Relaxed structures from a DFT study of a single Cu adatom on W(110) with Ga in a quarter of its top layer

They can include metastable forms and reference structures, such as a clean host or a free molecule. Learned potentials proposed many of the starting structures, and made any amorphous part.

A clean slab (Ga4W60), relaxed in r2SCAN+rVV10 with the first 32 atoms held:
64
Lattice="10.9521 0 0 -3.6507 10.3257 0 0 0 22.2" pbc="T T F"
W 0 0 2
W 2.738 0 2
W 5.476 0 2
W 8.214 0 2
W -0.913 2.581 2
W 1.825 2.581 2
W 4.563 2.581 2
W 7.301 2.581 2
W -1.825 5.163 2
W 0.913 5.163 2
W 3.651 5.163 2
W 6.389 5.163 2
W -2.738 7.744 2
W 0 7.744 2
W 2.738 7.744 2
W 5.476 7.744 2
W 0.913 1.291 4.236
W 3.651 1.291 4.236
W 6.389 1.291 4.236
W 9.127 1.291 4.236
W 0 3.872 4.236
W 2.738 3.872 4.236
W 5.476 3.872 4.236
W 8.214 3.872 4.236
W -0.913 6.454 4.236
W 1.825 6.454 4.236
W 4.563 6.454 4.236
W 7.301 6.454 4.236
W -1.825 9.035 4.236
W 0.913 9.035 4.236
W 3.651 9.035 4.236
W 6.389 9.035 4.236
W 2.693 0.032 6.49
W 8.17 0.032 6.49
W -0.868 2.55 6.49
W 4.608 2.55 6.49
W 1.833 2.592 6.467
W 7.309 2.592 6.467
W 0.868 5.194 6.49
W 3.643 5.152 6.467
W 6.344 5.194 6.49
W 9.119 5.152 6.467
W -2.693 7.713 6.49
W 2.783 7.713 6.49
W 0.007 7.755 6.467
W 5.484 7.755 6.467
W 1.818 10.315 6.467
W 7.294 10.315 6.467
W 3.651 1.291 8.609
W 9.127 1.291 8.609
W 0 3.872 8.609
W 2.738 3.872 8.584
W 5.476 3.872 8.609
W 8.214 3.872 8.584
W 1.825 6.454 8.609
W 7.301 6.454 8.609
W -1.825 9.035 8.609
W 0.913 9.035 8.584
W 3.651 9.035 8.609
W 6.389 9.035 8.584
Ga 0.913 1.291 8.928
Ga 6.389 1.291 8.928
Ga -0.913 6.454 8.928
Ga 4.563 6.454 8.928

A clean slab (Ga4W60), relaxed in PBEsol with the first 32 atoms held:
64
Lattice="10.9275 0 0 -3.6425 10.3025 0 0 0 22.1501" pbc="T T F"
W 0 0 1.995
W 2.732 0 1.995
W 5.464 0 1.995
W 8.196 0 1.995
W -0.911 2.576 1.995
W 1.821 2.576 1.995
W 4.553 2.576 1.995
W 7.285 2.576 1.995
W -1.821 5.151 1.995
W 0.911 5.151 1.995
W 3.642 5.151 1.995
W 6.374 5.151 1.995
W -2.732 7.727 1.995
W 0 7.727 1.995
W 2.732 7.727 1.995
W 5.464 7.727 1.995
W 0.911 1.288 4.226
W 3.643 1.288 4.226
W 6.374 1.288 4.226
W 9.106 1.288 4.226
W 0 3.863 4.226
W 2.732 3.863 4.226
W 5.464 3.863 4.226
W 8.196 3.863 4.226
W -0.911 6.439 4.226
W 1.821 6.439 4.226
W 4.553 6.439 4.226
W 7.285 6.439 4.226
W -1.821 9.015 4.226
W 0.911 9.015 4.226
W 3.643 9.015 4.226
W 6.374 9.015 4.226
W 2.689 0.03 6.467
W 8.153 0.03 6.467
W -0.868 2.546 6.467
W 4.596 2.546 6.467
W 1.828 2.585 6.452
W 7.292 2.585 6.452
W 3.636 5.142 6.452
W 9.1 5.142 6.452
W 0.868 5.181 6.467
W 6.332 5.181 6.467
W -2.689 7.697 6.467
W 0.007 7.736 6.452
W 2.775 7.697 6.467
W 5.47 7.736 6.452
W 1.815 10.293 6.452
W 7.278 10.293 6.452
W 3.643 1.288 8.579
W 9.106 1.288 8.579
W 0 3.863 8.579
W 2.732 3.863 8.561
W 5.464 3.863 8.579
W 8.196 3.863 8.561
W 1.821 6.439 8.579
W 7.285 6.439 8.579
W -1.821 9.015 8.579
W 0.911 9.015 8.561
W 3.643 9.015 8.579
W 6.374 9.015 8.561
Ga 0.911 1.288 8.926
Ga 6.374 1.288 8.926
Ga -0.911 6.439 8.926
Ga 4.553 6.439 8.926

A clean slab (Ga4W60), relaxed in RPBE with the first 32 atoms held:
64
Lattice="11.0765 0 0 -3.6922 10.443 0 0 0 22.4522" pbc="T T F"
W 0 0 2.023
W 2.769 0 2.023
W 5.538 0 2.023
W 8.307 0 2.023
W -0.923 2.611 2.023
W 1.846 2.611 2.023
W 4.615 2.611 2.023
W 7.384 2.611 2.023
W -1.846 5.222 2.023
W 0.923 5.222 2.023
W 3.692 5.222 2.023
W 6.461 5.222 2.023
W -2.769 7.832 2.023
W 0 7.832 2.023
W 2.769 7.832 2.023
W 5.538 7.832 2.023
W 0.923 1.305 4.284
W 3.692 1.305 4.284
W 6.461 1.305 4.284
W 9.23 1.305 4.284
W 0 3.916 4.284
W 2.769 3.916 4.284
W 5.538 3.916 4.284
W 8.307 3.916 4.284
W -0.923 6.527 4.284
W 1.846 6.527 4.284
W 4.615 6.527 4.284
W 7.384 6.527 4.284
W -1.846 9.138 4.284
W 0.923 9.138 4.284
W 3.692 9.138 4.284
W 6.461 9.138 4.284
W 1.853 2.621 6.542
W 7.391 2.621 6.542
W 3.685 5.211 6.542
W 9.223 5.211 6.542
W 0.007 7.842 6.542
W 5.545 7.842 6.542
W 1.839 10.433 6.542
W 7.377 10.433 6.542
W 2.724 0.032 6.559
W 8.262 0.032 6.559
W -0.878 2.579 6.559
W 4.661 2.579 6.559
W 0.878 5.254 6.559
W 6.416 5.254 6.559
W -2.724 7.8 6.559
W 2.814 7.8 6.559
W 3.692 1.305 8.697
W 9.23 1.305 8.697
W 0 3.916 8.697
W 2.769 3.916 8.677
W 5.538 3.916 8.697
W 8.307 3.916 8.677
W 1.846 6.527 8.697
W 7.384 6.527 8.697
W -1.846 9.138 8.697
W 0.923 9.138 8.677
W 3.692 9.138 8.697
W 6.461 9.138 8.677
Ga 0.923 1.305 9.101
Ga 6.461 1.305 9.101
Ga -0.923 6.527 9.101
Ga 4.615 6.527 9.101
